Relaxed surfaces of Ni9O10 (P-1)

Miller indices refer to the conventional cell with roughly a = 5.1 Å, b = 5.9 Å, c = 6.6 Å, alpha = 102.8°, beta = 97.9°, gamma = 106.9°. A slab's termination, or an adsorbate's site, needn't be the most stable one. Unless it was free, the lattice is the bulk crystal's, which may come from another functional.

A (10-3) slab with OH added as an adsorbate (HNi36O41, net moment 1 μB), relaxed in r2SCAN with the first 38 atoms held:
78
Lattice="5.8116 0 0 -0.051 14.5236 0 0 0 20.474" pbc="T T F"
O 1.403 4.323 5.664
O 4.308 7.248 5.839
Ni 0.011 0.027 5.863
O 1.302 1.645 5.928
O 4.546 1.64 5.879
Ni 2.893 2.869 5.911
Ni 0.032 2.984 5.938
O 4.409 4.322 5.926
Ni 2.837 5.742 5.949
Ni 0.02 5.782 5.927
O 1.446 7.252 5.9
Ni 2.884 8.699 5.883
Ni 5.778 8.683 5.853
O 1.372 10.186 5.913
O 4.369 10.208 5.889
Ni -0.03 11.574 5.905
Ni 2.877 11.704 5.863
O 1.249 12.913 5.898
O 4.497 12.903 5.887
O 5.713 8.657 7.843
Ni 4.334 1.42 7.904
Ni 1.445 1.495 7.913
O 3.026 2.769 7.941
O 3.022 5.955 7.923
Ni 4.341 7.305 7.943
O 2.932 8.671 7.93
O 2.837 11.614 7.887
Ni 1.427 13.104 7.883
Ni 4.283 13.083 7.892
O 5.752 0.053 7.951
O 5.645 2.785 8.005
Ni 4.333 4.364 7.95
O 5.645 5.961 7.958
Ni 1.411 7.234 7.97
Ni 1.397 10.148 7.975
Ni 4.343 10.168 7.974
O -0.024 11.607 7.993
O 2.945 0.072 8.071
O 4.257 13.018 9.902
O 1.413 1.479 9.975
Ni -0.002 2.946 10
Ni 2.852 2.928 9.997
O 4.271 4.417 10.046
Ni -0.013 5.849 9.994
O 1.559 7.131 10.019
O 4.18 7.129 10.042
Ni 2.872 8.725 10.021
O 1.558 10.304 9.969
O 4.178 10.321 10.033
O 1.453 13.036 10.025
Ni 2.918 0.009 10.08
O 4.364 1.47 10.073
Ni 2.86 5.78 10.057
Ni 5.758 11.595 10.06
Ni 2.87 11.669 10.068
Ni 5.724 14.509 10.088
O 1.485 4.437 10.253
O 2.838 2.878 12.034
O 5.793 2.873 12.032
O 5.778 5.845 12.026
Ni 1.386 7.311 12.042
Ni 4.387 7.352 12.012
O 2.801 8.772 12.046
Ni 1.363 10.108 12.033
O 0.091 11.446 12.044
O 0.14 0.178 12.071
O 2.709 0.201 12.079
Ni 4.324 1.399 12.1
Ni 1.414 1.522 12.065
Ni 4.341 4.393 12.093
O 2.945 5.875 12.145
Ni 4.312 10.225 12.064
O 2.658 11.453 12.094
Ni 1.381 13.065 12.111
Ni 1.431 4.408 12.327
O -0.008 8.765 12.304
O 1.358 4.32 14.131
H 1.946 4.972 14.534

A (10-3) slab with H added as an adsorbate (HNi72O80, net moment 1 μB), relaxed in r2SCAN+U with the first 38 atoms held:
153
Lattice="5.848 0 0 -0.0891 29.1238 0 0 0 20.4983" pbc="T T F"
O 4.3 10.153 5.662
O 4.256 24.714 5.662
O 1.389 13.087 5.815
Ni 2.865 14.524 5.846
O 1.342 27.649 5.817
Ni 2.818 29.086 5.845
O 1.493 1.496 5.862
O 4.331 1.472 5.893
Ni 2.913 2.86 5.902
Ni 5.837 2.974 5.858
O 1.626 4.194 5.858
O 4.202 4.202 5.877
Ni 2.902 5.852 5.852
O 1.62 7.468 5.861
O 4.2 7.47 5.902
Ni 5.802 8.706 5.893
Ni 2.921 8.811 5.925
O 1.484 10.148 5.9
Ni 2.909 11.626 5.913
Ni 5.758 11.591 5.932
O 4.357 13.093 5.873
Ni 5.801 14.536 5.874
O 4.284 16.035 5.892
O 1.448 16.057 5.866
Ni 2.868 17.422 5.902
Ni 5.793 17.536 5.859
O 1.581 18.754 5.857
O 4.156 18.764 5.877
Ni 2.856 20.413 5.851
O 1.575 22.028 5.862
O 4.156 22.032 5.903
Ni 5.756 23.269 5.894
Ni 2.876 23.373 5.924
O 1.438 24.711 5.9
Ni 2.865 26.185 5.914
Ni 5.715 26.155 5.932
O 4.31 27.655 5.872
Ni 5.755 29.099 5.873
O 2.812 14.482 7.849
O 2.754 29.044 7.848
O 5.81 2.895 7.901
Ni 1.429 4.366 7.895
Ni 4.389 4.394 7.885
Ni 1.435 7.238 7.905
Ni 4.384 7.299 7.894
O 0.126 8.599 7.95
O 0.119 11.787 7.931
Ni 1.438 13.133 7.947
O 0.021 14.499 7.932
O 5.773 17.461 7.894
Ni 1.383 18.925 7.895
Ni 4.349 18.945 7.888
Ni 1.381 21.802 7.914
Ni 4.325 21.862 7.918
O 0.066 23.152 7.95
O 0.059 26.352 7.93
Ni 1.378 27.698 7.946
O -0.036 29.061 7.933
Ni 4.353 1.435 7.983
Ni 1.462 1.451 7.978
O 2.926 2.884 7.98
O 2.858 5.842 7.952
O 0.039 5.862 8.037
O 2.752 8.608 8
Ni 1.431 10.185 7.958
O 2.751 11.79 7.959
Ni 4.335 13.073 7.971
Ni 1.431 16.011 7.98
Ni 4.319 15.992 7.984
O 2.89 17.451 7.978
O 2.802 20.431 7.959
O 2.693 23.164 7.999
Ni 1.372 24.75 7.95
O 2.689 26.356 7.958
Ni 4.275 27.639 7.967
O -0.004 20.456 8.059
O 4.384 7.27 9.891
O 1.343 18.86 9.936
Ni 5.827 0.003 10.044
O 4.505 1.595 10.005
O 1.372 4.294 9.953
Ni 2.973 8.733 10.013
Ni 5.808 8.716 10.039
Ni 2.921 11.664 10.031
O 4.506 12.951 10.042
Ni -0.03 14.559 10.044
O 1.274 16.163 10.046
O 4.495 16.151 9.997
O 4.382 18.885 10.037
O 4.293 21.864 10.019
Ni 2.864 23.318 10.011
Ni 5.752 23.3 10.015
Ni 2.845 26.237 10.026
Ni 5.742 26.179 10.05
O 4.428 27.522 10.041
O 1.284 1.6 10.054
Ni 2.874 2.886 10.063
Ni 5.825 2.955 10.085
O 4.417 4.331 10.062
Ni 0.014 5.825 10.057
Ni 2.921 5.85 10.117
O 1.471 7.284 10.115
O 1.386 10.238 10.087
Ni -0.026 11.608 10.055
O 1.289 12.959 10.068
Ni 2.862 17.45 10.077
Ni -0.041 17.511 10.08
Ni -0.046 20.387 10.098
Ni 2.835 20.365 10.106
O 1.41 21.856 10.102
O 1.31 24.818 10.067
O 4.369 24.834 10.149
O 1.21 27.529 10.071
O 4.449 10.264 10.164
O 5.747 0.054 12.099
Ni 4.302 1.379 12.073
Ni 1.416 1.472 12.102
O 2.998 2.705 12.096
Ni 4.206 4.309 12.112
Ni 1.534 7.332 12.128
O 3.018 8.731 12.119
Ni 1.457 10.23 12.143
O 2.899 11.663 12.13
Ni 4.339 13.131 12.084
Ni 1.491 13.165 12.061
O 5.757 14.609 12.094
Ni 4.319 15.944 12.071
Ni 1.436 16.048 12.103
O 3.036 17.283 12.094
O 5.618 17.29 12.133
Ni 4.33 18.898 12.143
O 3.026 20.549 12.118
O 5.603 20.56 12.137
Ni 1.39 21.777 12.136
Ni 4.312 21.891 12.093
O 2.893 23.279 12.105
O 5.73 23.259 12.132
Ni 1.373 24.773 12.122
O 2.814 26.221 12.126
Ni 1.403 27.714 12.062
Ni 4.253 27.686 12.083
O 5.584 2.75 12.156
O 3.088 6.022 12.171
O 5.747 5.959 12.25
O -0.014 8.704 12.184
Ni 4.407 10.237 12.165
O 0.02 11.677 12.189
Ni 4.31 24.787 12.151
O -0.065 26.23 12.183
O 2.939 0.036 12.339
Ni 4.388 7.366 12.331
O 2.943 14.604 12.336
H 0.311 5.431 12.949

A (10-3) slab with H added as an adsorbate (HNi72O80, net moment 1 μB), relaxed in r2SCAN+U with the first 38 atoms held:
153
Lattice="5.848 0 0 -0.0891 29.1238 0 0 0 20.4983" pbc="T T F"
O 4.3 10.153 5.662
O 4.256 24.714 5.662
O 1.389 13.087 5.815
Ni 2.865 14.524 5.846
O 1.342 27.649 5.817
Ni 2.818 29.086 5.845
O 1.493 1.496 5.862
O 4.331 1.472 5.893
Ni 2.913 2.86 5.902
Ni 5.837 2.974 5.858
O 1.626 4.194 5.858
O 4.202 4.202 5.877
Ni 2.902 5.852 5.852
O 1.62 7.468 5.861
O 4.2 7.47 5.902
Ni 5.802 8.706 5.893
Ni 2.921 8.811 5.925
O 1.484 10.148 5.9
Ni 2.909 11.626 5.913
Ni 5.758 11.591 5.932
O 4.357 13.093 5.873
Ni 5.801 14.536 5.874
O 4.284 16.035 5.892
O 1.448 16.057 5.866
Ni 2.868 17.422 5.902
Ni 5.793 17.536 5.859
O 1.581 18.754 5.857
O 4.156 18.764 5.877
Ni 2.856 20.413 5.851
O 1.575 22.028 5.862
O 4.156 22.032 5.903
Ni 5.756 23.269 5.894
Ni 2.876 23.373 5.924
O 1.438 24.711 5.9
Ni 2.865 26.185 5.914
Ni 5.715 26.155 5.932
O 4.31 27.655 5.872
Ni 5.755 29.099 5.873
O 2.807 14.483 7.847
O 2.768 29.04 7.847
O 5.82 2.894 7.895
Ni 1.425 4.364 7.893
Ni 4.398 4.385 7.888
Ni 1.42 7.243 7.918
Ni 4.366 7.304 7.933
O 0.103 11.797 7.924
Ni 1.427 13.138 7.944
O 0.018 14.508 7.929
O 5.768 17.466 7.893
Ni 1.381 18.926 7.895
Ni 4.346 18.946 7.888
Ni 1.385 21.802 7.914
Ni 4.33 21.861 7.917
O 0.072 23.152 7.95
Ni 1.38 24.747 7.949
O 0.07 26.351 7.928
Ni 1.391 27.694 7.943
O -0.02 29.06 7.93
Ni 1.481 1.448 7.975
Ni 4.366 1.427 7.981
O 2.938 2.884 7.976
O 2.849 5.862 7.961
O 0.104 8.591 7.957
O 2.739 8.594 8.008
Ni 1.416 10.192 7.954
O 2.734 11.793 7.954
Ni 4.325 13.081 7.968
Ni 1.427 16.015 7.981
Ni 4.315 15.996 7.983
O 2.884 17.452 7.976
O 2.804 20.432 7.957
O 2.7 23.162 7.999
O 2.701 26.351 7.956
Ni 4.288 27.636 7.968
O 0.032 5.891 8.073
O -0.001 20.459 8.059
O 1.392 4.276 9.934
O 1.338 18.865 9.935
O 1.335 1.588 10.04
O 4.554 1.574 9.999
O 4.433 4.302 10.044
Ni 5.782 8.749 10.028
Ni 2.899 8.761 10.035
O 1.348 10.265 10.05
Ni 2.891 11.685 10.027
O 4.481 12.971 10.031
Ni -0.045 14.572 10.045
O 1.267 16.171 10.046
O 4.487 16.159 9.996
O 4.376 18.889 10.034
O 4.306 21.863 10.019
Ni 2.876 23.315 10.011
Ni 5.764 23.296 10.015
Ni 2.866 26.229 10.024
Ni 5.764 26.172 10.05
O 4.457 27.516 10.039
Ni -0.066 29.112 10.041
Ni 0.016 2.932 10.066
Ni 2.92 2.877 10.078
Ni -0.007 5.825 10.122
Ni 2.855 5.782 10.066
O 1.45 7.29 10.104
O 4.307 7.271 10.075
Ni 5.787 11.627 10.052
O 1.262 12.974 10.061
Ni -0.048 17.517 10.081
Ni 2.854 17.455 10.078
Ni -0.042 20.387 10.098
Ni 2.84 20.365 10.106
O 1.423 21.855 10.102
O 1.324 24.811 10.065
O 4.385 24.831 10.148
O 1.241 27.516 10.068
O 4.405 10.276 10.152
O 5.817 0.023 12.093
Ni 4.398 1.361 12.073
Ni 1.521 1.456 12.093
O 3.126 2.716 12.102
O 5.723 2.688 12.137
Ni 4.509 4.297 12.133
O 2.857 5.747 12.138
Ni 1.366 7.304 12.132
Ni 4.361 7.361 12.144
O 2.873 8.758 12.128
O 5.813 8.793 12.137
Ni 1.416 10.244 12.129
O 2.868 11.693 12.118
Ni 4.311 13.147 12.079
Ni 1.46 13.177 12.06
O 5.739 14.624 12.094
Ni 4.304 15.955 12.072
Ni 1.423 16.058 12.106
O 3.025 17.296 12.094
O 5.608 17.298 12.133
Ni 4.327 18.902 12.145
O 3.033 20.551 12.119
O 5.61 20.559 12.136
Ni 1.398 21.774 12.136
Ni 4.322 21.89 12.094
O 2.906 23.279 12.105
O 5.743 23.254 12.133
Ni 1.396 24.766 12.122
O 2.841 26.215 12.125
Ni 1.444 27.705 12.065
Ni 4.296 27.674 12.08
O 5.705 5.933 12.172
Ni 4.346 10.249 12.156
O -0.027 11.704 12.172
Ni 4.331 24.781 12.151
O -0.037 26.218 12.181
O 3.007 0.033 12.334
O 2.921 14.624 12.335
H 2.21 5.097 12.457

A (10-3) slab with H added as an adsorbate (HNi72O80, net moment 1 μB), relaxed in r2SCAN+U with the first 38 atoms held:
153
Lattice="5.848 0 0 -0.0891 29.1238 0 0 0 20.4983" pbc="T T F"
O 4.3 10.153 5.662
O 4.256 24.714 5.662
O 1.389 13.087 5.815
Ni 2.865 14.524 5.846
O 1.342 27.649 5.817
Ni 2.818 29.086 5.845
O 1.493 1.496 5.862
O 4.331 1.472 5.893
Ni 2.913 2.86 5.902
Ni 5.837 2.974 5.858
O 1.626 4.194 5.858
O 4.202 4.202 5.877
Ni 2.902 5.852 5.852
O 1.62 7.468 5.861
O 4.2 7.47 5.902
Ni 5.802 8.706 5.893
Ni 2.921 8.811 5.925
O 1.484 10.148 5.9
Ni 2.909 11.626 5.913
Ni 5.758 11.591 5.932
O 4.357 13.093 5.873
Ni 5.801 14.536 5.874
O 4.284 16.035 5.892
O 1.448 16.057 5.866
Ni 2.868 17.422 5.902
Ni 5.793 17.536 5.859
O 1.581 18.754 5.857
O 4.156 18.764 5.877
Ni 2.856 20.413 5.851
O 1.575 22.028 5.862
O 4.156 22.032 5.903
Ni 5.756 23.269 5.894
Ni 2.876 23.373 5.924
O 1.438 24.711 5.9
Ni 2.865 26.185 5.914
Ni 5.715 26.155 5.932
O 4.31 27.655 5.872
Ni 5.755 29.099 5.873
O 2.803 14.484 7.848
O 2.768 29.042 7.847
O 5.824 2.897 7.897
Ni 1.431 4.367 7.897
Ni 4.402 4.392 7.885
Ni 1.421 7.245 7.914
Ni 4.368 7.305 7.922
O 0.105 11.793 7.925
Ni 1.426 13.137 7.946
O 0.014 14.503 7.93
O 5.771 17.464 7.893
Ni 1.382 18.927 7.895
Ni 4.348 18.947 7.888
Ni 1.384 21.804 7.914
Ni 4.329 21.863 7.918
O 0.072 23.154 7.95
O 0.072 26.354 7.929
Ni 1.392 27.697 7.944
O -0.02 29.062 7.932
Ni 4.37 1.432 7.984
Ni 1.483 1.451 7.977
O 2.944 2.887 7.98
O 2.85 5.859 7.958
O 0.106 8.594 7.955
O 2.731 8.602 8.005
Ni 1.416 10.191 7.957
O 2.737 11.795 7.955
Ni 4.324 13.078 7.969
Ni 1.426 16.015 7.981
Ni 4.314 15.996 7.983
O 2.886 17.454 7.977
O 2.804 20.434 7.958
O 2.699 23.164 7.999
Ni 1.381 24.75 7.95
O 2.703 26.355 7.956
Ni 4.289 27.64 7.969
O 0.042 5.886 8.068
O -0.002 20.46 8.059
O 1.399 4.29 9.94
O 1.341 18.864 9.935
Ni 0.025 0 10.046
O 1.343 1.595 10.044
O 4.56 1.59 10.006
O 4.441 4.321 10.049
O 4.304 7.264 10.011
Ni 2.909 8.747 10.036
Ni 5.77 8.737 10.029
Ni 2.888 11.679 10.027
O 4.479 12.964 10.035
Ni 5.801 14.568 10.044
O 1.265 16.168 10.045
O 4.486 16.16 9.996
O 4.381 18.892 10.034
O 4.301 21.867 10.019
Ni 2.875 23.319 10.011
Ni 5.764 23.301 10.015
Ni 2.87 26.237 10.025
O 4.457 27.523 10.041
Ni 0.026 2.946 10.073
Ni 2.929 2.889 10.081
Ni -0.011 5.843 10.114
Ni 2.87 5.794 10.069
O 1.456 7.292 10.106
O 1.345 10.257 10.064
Ni 5.786 11.62 10.054
O 1.26 12.967 10.064
Ni -0.047 17.517 10.08
Ni 2.856 17.456 10.077
Ni -0.043 20.39 10.098
Ni 2.84 20.368 10.106
O 1.418 21.858 10.102
O 1.329 24.818 10.066
O 4.39 24.837 10.149
Ni 5.767 26.179 10.051
O 1.241 27.524 10.069
O 4.403 10.273 10.154
O 5.822 0.04 12.097
Ni 4.4 1.383 12.081
Ni 1.527 1.473 12.097
O 3.135 2.741 12.111
O 5.733 2.71 12.144
Ni 4.534 4.323 12.132
O 2.911 5.78 12.146
Ni 1.37 7.332 12.127
O 2.883 8.745 12.139
O 5.78 8.773 12.144
Ni 1.412 10.243 12.133
O 2.862 11.687 12.122
Ni 4.308 13.144 12.08
Ni 1.457 13.176 12.061
O 5.738 14.619 12.093
Ni 4.304 15.953 12.072
Ni 1.423 16.057 12.103
O 3.025 17.295 12.093
O 5.608 17.297 12.133
Ni 4.327 18.904 12.144
O 3.033 20.555 12.119
O 5.61 20.563 12.136
Ni 1.399 21.779 12.136
Ni 4.323 21.895 12.093
O 2.907 23.284 12.105
O 5.744 23.259 12.132
Ni 1.398 24.775 12.122
O 2.844 26.224 12.125
Ni 1.447 27.716 12.064
Ni 4.299 27.688 12.082
O 5.704 5.99 12.18
Ni 4.361 7.36 12.236
Ni 4.339 10.248 12.156
O -0.026 11.693 12.178
Ni 4.334 24.79 12.151
O -0.034 26.227 12.182
O 3.013 0.049 12.338
O 2.922 14.621 12.334
H 2.272 5.174 12.554

A (10-3) slab with H added as an adsorbate (HNi72O80, net moment 1 μB), relaxed in r2SCAN+U with the first 38 atoms held:
153
Lattice="5.848 0 0 -0.0891 29.1238 0 0 0 20.4983" pbc="T T F"
O 4.3 10.153 5.662
O 4.256 24.714 5.662
O 1.389 13.087 5.815
Ni 2.865 14.524 5.846
O 1.342 27.649 5.817
Ni 2.818 29.086 5.845
O 1.493 1.496 5.862
O 4.331 1.472 5.893
Ni 2.913 2.86 5.902
Ni 5.837 2.974 5.858
O 1.626 4.194 5.858
O 4.202 4.202 5.877
Ni 2.902 5.852 5.852
O 1.62 7.468 5.861
O 4.2 7.47 5.902
Ni 5.802 8.706 5.893
Ni 2.921 8.811 5.925
O 1.484 10.148 5.9
Ni 2.909 11.626 5.913
Ni 5.758 11.591 5.932
O 4.357 13.093 5.873
Ni 5.801 14.536 5.874
O 4.284 16.035 5.892
O 1.448 16.057 5.866
Ni 2.868 17.422 5.902
Ni 5.793 17.536 5.859
O 1.581 18.754 5.857
O 4.156 18.764 5.877
Ni 2.856 20.413 5.851
O 1.575 22.028 5.862
O 4.156 22.032 5.903
Ni 5.756 23.269 5.894
Ni 2.876 23.373 5.924
O 1.438 24.711 5.9
Ni 2.865 26.185 5.914
Ni 5.715 26.155 5.932
O 4.31 27.655 5.872
Ni 5.755 29.099 5.873
O 2.808 14.48 7.848
O 2.758 29.044 7.849
O 5.815 2.901 7.898
Ni 1.424 4.366 7.893
Ni 4.397 4.386 7.887
Ni 1.435 7.245 7.911
Ni 4.378 7.305 7.915
O 0.122 8.593 7.949
Ni 1.429 10.194 7.949
O 0.115 11.79 7.929
Ni 1.434 13.137 7.944
O 0.02 14.498 7.93
O 5.772 17.457 7.893
Ni 1.382 18.924 7.895
Ni 4.348 18.946 7.888
Ni 1.38 21.798 7.912
Ni 4.324 21.859 7.917
O 0.066 23.146 7.947
O 0.061 26.35 7.925
O -0.037 29.066 7.937
Ni 1.468 1.448 7.983
Ni 4.36 1.432 7.999
O 2.934 2.89 7.981
O 2.852 5.872 7.961
O 2.749 8.605 7.997
O 2.746 11.795 7.956
Ni 4.332 13.079 7.968
Ni 1.429 16.014 7.98
Ni 4.317 15.996 7.983
O 2.889 17.448 7.976
O 2.803 20.424 7.956
O 2.693 23.157 7.997
Ni 1.373 24.746 7.951
O 2.691 26.352 7.955
Ni 4.277 27.635 7.971
Ni 1.38 27.695 7.951
O 0.046 5.902 8.051
O -0.006 20.449 8.056
O 1.38 4.311 9.929
O 1.34 18.852 9.934
O 4.512 1.62 10.043
O 4.422 4.346 10.043
O 4.361 7.313 10.02
Ni 2.933 8.77 10.007
Ni 5.82 8.75 10.012
Ni 5.811 11.623 10.049
Ni 2.913 11.683 10.025
O 4.498 12.963 10.04
Ni -0.035 14.567 10.045
O 4.49 16.148 9.997
O 1.271 16.161 10.047
O 4.382 18.875 10.034
O 4.292 21.849 10.015
Ni 2.862 23.308 10.012
Ni 5.75 23.289 10.014
Ni 2.845 26.224 10.03
O 4.431 27.512 10.037
O 1.314 1.598 10.051
Ni 2.886 2.917 10.055
Ni -0.004 2.958 10.105
Ni 0.017 5.844 10.085
Ni 2.901 5.819 10.105
O 1.48 7.304 10.101
O 1.38 10.26 10.065
O 4.437 10.277 10.148
O 1.28 12.967 10.067
Ni 2.859 17.449 10.077
Ni -0.044 17.509 10.08
Ni -0.048 20.381 10.096
Ni 2.834 20.359 10.104
O 1.41 21.841 10.096
O 1.311 24.797 10.06
O 4.365 24.813 10.141
Ni 5.742 26.164 10.051
O 1.215 27.506 10.065
Ni 5.752 29.111 10.053
Ni 4.349 1.338 12.098
Ni 1.423 1.378 12.08
O 2.896 2.992 12.135
Ni 4.496 4.39 12.14
O 3.116 6 12.127
O 5.708 6.032 12.137
Ni 1.479 7.248 12.133
Ni 4.398 7.351 12.094
O 2.973 8.726 12.106
O 5.806 8.713 12.131
Ni 1.447 10.233 12.122
O 2.887 11.666 12.124
Ni 4.331 13.135 12.084
Ni 1.481 13.171 12.063
O 5.752 14.605 12.097
Ni 4.313 15.942 12.073
Ni 1.431 16.05 12.105
O 3.032 17.279 12.095
O 5.614 17.284 12.135
Ni 4.327 18.897 12.144
O 3.024 20.531 12.116
O 5.602 20.543 12.134
Ni 1.388 21.761 12.135
Ni 4.311 21.874 12.092
O 5.728 23.231 12.127
O 2.891 23.251 12.104
Ni 1.372 24.753 12.12
Ni 4.306 24.764 12.148
O 2.821 26.183 12.122
Ni 1.396 27.676 12.092
Ni 4.244 27.675 12.08
O 5.737 29.067 12.094
O 5.727 2.788 12.152
Ni 4.383 10.243 12.151
O 0.008 11.673 12.18
O -0.076 26.18 12.172
O 2.936 14.6 12.338
H 2.16 3.557 12.424
O 2.804 29.12 12.358

A (10-3) slab with H added as an adsorbate (HNi72O80, net moment 1 μB), relaxed in r2SCAN+U with the first 38 atoms held:
153
Lattice="5.848 0 0 -0.0891 29.1238 0 0 0 20.4983" pbc="T T F"
O 4.3 10.153 5.662
O 4.256 24.714 5.662
O 1.389 13.087 5.815
Ni 2.865 14.524 5.846
O 1.342 27.649 5.817
Ni 2.818 29.086 5.845
O 1.493 1.496 5.862
O 4.331 1.472 5.893
Ni 2.913 2.86 5.902
Ni 5.837 2.974 5.858
O 1.626 4.194 5.858
O 4.202 4.202 5.877
Ni 2.902 5.852 5.852
O 1.62 7.468 5.861
O 4.2 7.47 5.902
Ni 5.802 8.706 5.893
Ni 2.921 8.811 5.925
O 1.484 10.148 5.9
Ni 2.909 11.626 5.913
Ni 5.758 11.591 5.932
O 4.357 13.093 5.873
Ni 5.801 14.536 5.874
O 4.284 16.035 5.892
O 1.448 16.057 5.866
Ni 2.868 17.422 5.902
Ni 5.793 17.536 5.859
O 1.581 18.754 5.857
O 4.156 18.764 5.877
Ni 2.856 20.413 5.851
O 1.575 22.028 5.862
O 4.156 22.032 5.903
Ni 5.756 23.269 5.894
Ni 2.876 23.373 5.924
O 1.438 24.711 5.9
Ni 2.865 26.185 5.914
Ni 5.715 26.155 5.932
O 4.31 27.655 5.872
Ni 5.755 29.099 5.873
O 2.808 14.479 7.848
O 2.754 29.042 7.847
O 5.823 2.908 7.894
Ni 1.431 4.365 7.895
Ni 4.399 4.384 7.888
Ni 1.438 7.243 7.913
Ni 4.381 7.302 7.916
Ni 1.43 10.191 7.949
O 0.116 11.789 7.929
Ni 1.434 13.136 7.944
O 0.021 14.497 7.931
O 5.772 17.457 7.893
Ni 1.381 18.925 7.895
Ni 4.347 18.946 7.888
Ni 1.378 21.8 7.913
Ni 4.323 21.86 7.918
O 0.064 23.148 7.948
O 0.057 26.351 7.929
O -0.035 29.061 7.935
Ni 1.468 1.446 7.983
Ni 4.361 1.436 7.985
O 2.931 2.894 7.976
O 2.857 5.872 7.961
O 0.124 8.59 7.95
O 2.752 8.603 7.998
O 2.747 11.794 7.956
Ni 4.332 13.078 7.969
Ni 1.429 16.014 7.98
Ni 4.317 15.995 7.983
O 2.888 17.448 7.976
O 2.801 20.425 7.957
O 2.691 23.159 7.998
Ni 1.37 24.75 7.952
O 2.686 26.355 7.958
Ni 4.274 27.636 7.971
Ni 1.376 27.697 7.952
O 0.05 5.899 8.054
O -0.007 20.451 8.056
O 1.391 4.299 9.945
O 1.339 18.853 9.934
O 1.32 1.585 10.048
O 4.519 1.622 9.987
O 4.427 4.338 10.048
O 4.367 7.306 10.023
Ni -0.024 8.743 10.014
Ni 2.937 8.762 10.008
Ni -0.035 11.619 10.05
Ni 2.915 11.678 10.025
O 4.499 12.959 10.041
Ni -0.034 14.565 10.045
O 4.49 16.147 9.997
O 1.27 16.161 10.047
O 4.381 18.876 10.035
O 4.288 21.853 10.016
Ni 2.858 23.312 10.012
Ni 5.746 23.293 10.014
Ni 2.835 26.23 10.032
O 4.417 27.514 10.042
Ni 5.809 0 10.057
Ni -0.003 2.943 10.099
Ni 2.894 2.898 10.057
Ni 0.025 5.836 10.085
Ni 2.905 5.805 10.11
O 1.485 7.297 10.103
O 1.383 10.255 10.066
O 4.44 10.271 10.149
O 1.282 12.964 10.068
Ni 2.859 17.449 10.077
Ni -0.045 17.509 10.081
Ni -0.051 20.383 10.097
Ni 2.831 20.362 10.105
O 1.405 21.845 10.098
O 1.304 24.805 10.063
O 4.361 24.82 10.145
Ni 5.733 26.171 10.055
O 1.2 27.516 10.078
Ni 1.425 1.352 12.064
O 2.96 2.924 12.147
Ni 4.524 4.377 12.13
O 3.128 5.986 12.132
O 5.718 6.022 12.138
Ni 1.489 7.238 12.134
Ni 4.405 7.341 12.095
O 2.981 8.716 12.107
O 5.811 8.705 12.133
Ni 1.45 10.226 12.122
O 2.89 11.66 12.124
Ni 4.332 13.131 12.084
Ni 1.482 13.166 12.063
O 5.752 14.603 12.096
Ni 4.313 15.94 12.072
Ni 1.431 16.047 12.105
O 3.031 17.277 12.095
O 5.613 17.283 12.135
Ni 4.325 18.897 12.144
O 3.021 20.535 12.116
O 5.598 20.547 12.135
Ni 1.383 21.765 12.135
Ni 4.306 21.878 12.092
O 5.723 23.237 12.129
O 2.886 23.256 12.105
Ni 1.363 24.757 12.121
O 2.808 26.191 12.126
Ni 1.383 27.682 12.099
Ni 4.229 27.678 12.085
O 5.694 29.091 12.106
Ni 4.353 1.351 12.235
O 5.723 2.745 12.161
Ni 4.387 10.236 12.151
O 0.011 11.668 12.181
Ni 4.299 24.771 12.151
O 5.765 26.194 12.18
O 2.937 14.597 12.337
O 2.9 0.005 12.397
H 2.27 3.451 12.58
